Relaxed crystal structures

ZrO(O2) (P21/m), relaxed in r2SCAN:
{"group": "P2_1/m", "cell": {"a": 4.058, "b": 3.266, "c": 7.216, "beta": 97.53}, "sites": [["Zr", "2e", 0.2878, 0.25, 0.6626], ["O", "2e", 0.7605, 0.25, 0.5451], ["O", "2e", 0.4907, 0.25, 0.1734], ["O", "2e", 0.8552, 0.25, 0.173]]}

Zr4O7(O2) (P1), relaxed in r2SCAN:
{"group": "P1", "cell": {"a": 5.171, "b": 5.286, "c": 5.393, "alpha": 90.2, "beta": 99.27, "gamma": 90.72}, "sites": [["Zr", "1a", 0.2761, 0.0422, 0.2097], ["Zr", "1a", 0.7158, 0.5518, 0.2937], ["Zr", "1a", 0.2684, 0.4608, 0.7162], ["Zr", "1a", 0.7213, 0.9651, 0.7951], ["O", "1a", 0.1221, 0.4387, 0.2844], ["O", "1a", 0.0103, 0.2353, 0.4184], ["O", "1a", 0.9156, 0.8381, 0.1428], ["O", "1a", 0.9338, 0.6746, 0.6489], ["O", "1a", 0.0645, 0.1743, 0.8694], ["O", "1a", 0.4638, 0.7737, 0.4843], ["O", "1a", 0.5517, 0.2626, 0.0288], ["O", "1a", 0.5288, 0.2531, 0.5327], ["O", "1a", 0.4377, 0.7475, 0.984]]}

Hf8O15 (P1), relaxed in r2SCAN:
{"group": "P1", "cell": {"a": 7.378, "b": 6.706, "c": 7.28, "alpha": 63.71, "beta": 65.31, "gamma": 62.02}, "sites": [["Hf", "1a", 0.9875, 0.2215, 0.0545], ["Hf", "1a", 0.4875, 0.725, 0.5531], ["Hf", "1a", 0.0158, 0.7793, 0.9418], ["Hf", "1a", 0.513, 0.2784, 0.4453], ["Hf", "1a", 0.5551, 0.7375, 0.9873], ["Hf", "1a", 0.0588, 0.2347, 0.4852], ["Hf", "1a", 0.4462, 0.2653, 0.0099], ["Hf", "1a", 0.9469, 0.7625, 0.5089], ["O", "1a", 0.304, 0.0377, 0.034], ["O", "1a", 0.8047, 0.5392, 0.5325], ["O", "1a", 0.6978, 0.9648, 0.9621], ["O", "1a", 0.2, 0.463, 0.4597], ["O", "1a", 0.5366, 0.6292, 0.2999], ["O", "1a", 0.0351, 0.1261, 0.802], ["O", "1a", 0.46, 0.38, 0.6964], ["O", "1a", 0.9678, 0.8743, 0.1937], ["O", "1a", 0.8955, 0.5857, 0.8611], ["O", "1a", 0.6026, 0.9187, 0.6295], ["O", "1a", 0.1076, 0.4144, 0.1361], ["O", "1a", 0.8648, 0.1558, 0.3931], ["O", "1a", 0.3644, 0.6592, 0.8938], ["O", "1a", 0.1419, 0.8462, 0.5989], ["O", "1a", 0.6345, 0.3383, 0.1084]]}

Hf8O15 (Imm2), relaxed in r2SCAN:
{"group": "Imm2", "cell": {"a": 7.096, "b": 7.169, "c": 10.354}, "sites": [["Hf", "4c", 0.2407, 0, 0.1185], ["Hf", "4c", 0.2519, 0, 0.625], ["Hf", "4d", 0, 0.2528, 0.3729], ["Hf", "4d", 0, 0.253, 0.8702], ["O", "2a", 0, 0, 0.2722], ["O", "2a", 0, 0, 0.5232], ["O", "2a", 0, 0, 0.7782], ["O", "2b", 0, 0.5, 0.0223], ["O", "2b", 0, 0.5, 0.2723], ["O", "2b", 0, 0.5, 0.5228], ["O", "2b", 0, 0.5, 0.7739], ["O", "8e", 0.2468, 0.2395, 0.9719], ["O", "8e", 0.2478, 0.2507, 0.2208]]}

Zr8O15 (P1), relaxed in r2SCAN:
{"group": "P1", "cell": {"a": 7.421, "b": 6.756, "c": 7.348, "alpha": 63.68, "beta": 65.01, "gamma": 62.23}, "sites": [["Zr", "1a", 0.9875, 0.2215, 0.0545], ["Zr", "1a", 0.4875, 0.7243, 0.5541], ["Zr", "1a", 0.0149, 0.7776, 0.9434], ["Zr", "1a", 0.5122, 0.2773, 0.4473], ["Zr", "1a", 0.5536, 0.7363, 0.9895], ["Zr", "1a", 0.0556, 0.2342, 0.4872], ["Zr", "1a", 0.4469, 0.2663, 0.0079], ["Zr", "1a", 0.9476, 0.7618, 0.5086], ["O", "1a", 0.3026, 0.0329, 0.0413], ["O", "1a", 0.8032, 0.5349, 0.5406], ["O", "1a", 0.6981, 0.9684, 0.956], ["O", "1a", 0.2004, 0.4662, 0.4537], ["O", "1a", 0.543, 0.6285, 0.2992], ["O", "1a", 0.0401, 0.124, 0.8028], ["O", "1a", 0.4513, 0.3815, 0.6982], ["O", "1a", 0.961, 0.8746, 0.1951], ["O", "1a", 0.8947, 0.5859, 0.8624], ["O", "1a", 0.6013, 0.9181, 0.6284], ["O", "1a", 0.1076, 0.4127, 0.1366], ["O", "1a", 0.8646, 0.1539, 0.3932], ["O", "1a", 0.3641, 0.658, 0.8948], ["O", "1a", 0.1419, 0.8476, 0.5988], ["O", "1a", 0.6324, 0.3376, 0.1104]]}

Zr12O23 (P1), relaxed in r2SCAN:
{"group": "P1", "cell": {"a": 7.346, "b": 7.463, "c": 8.545, "alpha": 86.64, "beta": 94.75, "gamma": 114.94}, "sites": [["Zr", "1a", 0.1, 0.966, 0.176], ["Zr", "1a", 0.767, 0.2992, 0.5093], ["Zr", "1a", 0.4348, 0.6341, 0.8418], ["Zr", "1a", 0.9005, 0.0356, 0.8235], ["Zr", "1a", 0.2305, 0.6987, 0.491], ["Zr", "1a", 0.5659, 0.3659, 0.1561], ["Zr", "1a", 0.5372, 0.8949, 0.1845], ["Zr", "1a", 0.2034, 0.2286, 0.5181], ["Zr", "1a", 0.8743, 0.5633, 0.852], ["Zr", "1a", 0.4598, 0.1044, 0.8116], ["Zr", "1a", 0.7926, 0.7684, 0.4794], ["Zr", "1a", 0.1281, 0.436, 0.1478], ["O", "1a", 0.8214, 0.9128, 0.2498], ["O", "1a", 0.4884, 0.243, 0.5838], ["O", "1a", 0.1554, 0.575, 0.916], ["O", "1a", 0.1753, 0.088, 0.7479], ["O", "1a", 0.5114, 0.7575, 0.417], ["O", "1a", 0.844, 0.4173, 0.0803], ["O", "1a", 0.6178, 0.147, 0.3093], ["O", "1a", 0.2875, 0.4836, 0.6417], ["O", "1a", 0.952, 0.812, 0.9765], ["O", "1a", 0.3772, 0.8501, 0.6902], ["O", "1a", 0.719, 0.5189, 0.3533], ["O", "1a", 0.0507, 0.1848, 0.0242], ["O", "1a", 0.5564, 0.418, 0.8928], ["O", "1a", 0.2181, 0.7469, 0.23], ["O", "1a", 0.11, 0.9177, 0.4385], ["O", "1a", 0.4467, 0.5834, 0.1039], ["O", "1a", 0.7806, 0.245, 0.7639], ["O", "1a", 0.2756, 0.2556, 0.2753], ["O", "1a", 0.9399, 0.588, 0.6096], ["O", "1a", 0.6057, 0.9223, 0.9422], ["O", "1a", 0.7287, 0.753, 0.719], ["O", "1a", 0.0551, 0.4031, 0.3921], ["O", "1a", 0.3913, 0.077, 0.0558]]}
